Relaxed crystal structures

La2H3Se (P-3m1), relaxed in r2SCAN:
{"group": "P-3m1", "cell": {"a": 4.074, "c": 6.98}, "sites": [["La", "2d", "1/3", "2/3", 0.2261], ["H", "1a", 0, 0, 0], ["H", "2d", "1/3", "2/3", 0.869], ["Se", "1b", 0, 0, 0.5]]}

Th2CH3 (P-3m1), relaxed in r2SCAN:
{"group": "P-3m1", "cell": {"a": 3.803, "c": 6.26}, "sites": [["Th", "2d", "1/3", "2/3", 0.2654], ["H", "1a", 0, 0, 0], ["H", "2d", "1/3", "2/3", 0.8711], ["C", "1b", 0, 0, 0.5]]}

Th2AsH3 (P-3m1), relaxed in r2SCAN:
{"group": "P-3m1", "cell": {"a": 3.979, "c": 6.905}, "sites": [["Th", "2d", "1/3", "2/3", 0.2387], ["H", "1a", 0, 0, 0], ["H", "2d", "1/3", "2/3", 0.8848], ["As", "1b", 0, 0, 0.5]]}

Th2GeH3 (P-3m1), relaxed in r2SCAN:
{"group": "P-3m1", "cell": {"a": 4.05, "c": 6.78}, "sites": [["Th", "2d", "1/3", "2/3", 0.2364], ["H", "1a", 0, 0, 0], ["H", "2d", "1/3", "2/3", 0.8752], ["Ge", "1b", 0, 0, 0.5]]}

La2BiH3 (P-3m1), relaxed in r2SCAN:
{"group": "P-3m1", "cell": {"a": 4.264, "c": 7.239}, "sites": [["La", "2d", "1/3", "2/3", 0.2053], ["H", "1a", 0, 0, 0], ["H", "2d", "1/3", "2/3", 0.868], ["Bi", "1b", 0, 0, 0.5]]}

Th2H2Se (P-3m1), relaxed in r2SCAN:
{"group": "P-3m1", "cell": {"a": 3.927, "c": 7.048}, "sites": [["Th", "2d", "1/3", "2/3", 0.2324], ["H", "2d", "1/3", "2/3", 0.892], ["Se", "1b", 0, 0, 0.5]]}

Th2NH3 (P-3m1), relaxed in r2SCAN:
{"group": "P-3m1", "cell": {"a": 3.72, "c": 6.21}, "sites": [["Th", "2d", "1/3", "2/3", 0.2726], ["H", "1a", 0, 0, 0], ["H", "2d", "1/3", "2/3", 0.8799], ["N", "1b", 0, 0, 0.5]]}

Ce2SbH3 (P-3m1), relaxed in r2SCAN:
{"group": "P-3m1", "cell": {"a": 4.167, "c": 7.066}, "sites": [["Ce", "2d", "1/3", "2/3", 0.2067], ["H", "1a", 0, 0, 0], ["H", "2d", "1/3", "2/3", 0.8671], ["Sb", "1b", 0, 0, 0.5]]}

Zr2H (P-3m1), relaxed in r2SCAN:
{"group": "P-3m1", "cell": {"a": 3.27, "c": 10.745}, "sites": [["Zr", "2d", "1/3", "2/3", 0.1394], ["Zr", "2d", "1/3", "2/3", 0.6181], ["H", "2d", "1/3", "2/3", 0.9433]]}
